Relaxed structures: P63/mmc BN(0001) on P-3m1 CaMg2As2(0001)

3 cells of BN(0001) on 1 of CaMg2As2(0001), with [01-10] along [11-20]; the film is strained by +0.0% and +0.0% in the plane and +0.4% along its normal. The learned potential PET-MAD placed the film on the substrate, for up to three pairs of terminations. DFT then relaxed up to 6 Å on each side of the interface, with the rest of the substrate held and the rest of the film rigid, and the same atoms of each slab alone.

The strained slab of P63/mmc BN(0001) alone (18 B and 18 N atoms), relaxed in r2SCAN+rVV10:
36
Lattice="4.3354 0 0 -2.1677 3.7546 0 0 0 30.24" pbc="T T F"
N 0.04 0.018 6.794
B 1.485 0.018 6.794
B -0.682 1.27 6.794
N 2.208 1.27 6.794
N 0.04 2.522 6.794
B 1.486 2.521 6.794
B 0.027 0.024 10.13
N 1.472 0.024 10.13
N -0.696 1.275 10.13
B 2.195 1.275 10.131
B 0.027 2.527 10.131
N 1.472 2.527 10.131
N 0.025 0.029 13.496
B 1.47 0.029 13.496
B -0.697 1.281 13.496
N 2.193 1.281 13.496
N 0.025 2.532 13.496
B 1.47 2.532 13.496
B 0.025 0.029 16.746
N 1.47 0.029 16.746
N -0.697 1.281 16.746
B 2.193 1.281 16.746
B 0.025 2.532 16.746
N 1.47 2.532 16.746
N 0.027 0.016 20.113
B 1.472 0.016 20.113
B -0.696 1.268 20.113
N 2.194 1.268 20.113
N 0.027 2.519 20.113
B 1.472 2.519 20.113
B 0.034 0.024 23.446
N 1.479 0.024 23.445
N -0.689 1.276 23.445
B 2.201 1.276 23.446
B 0.034 2.527 23.446
N 1.479 2.527 23.445
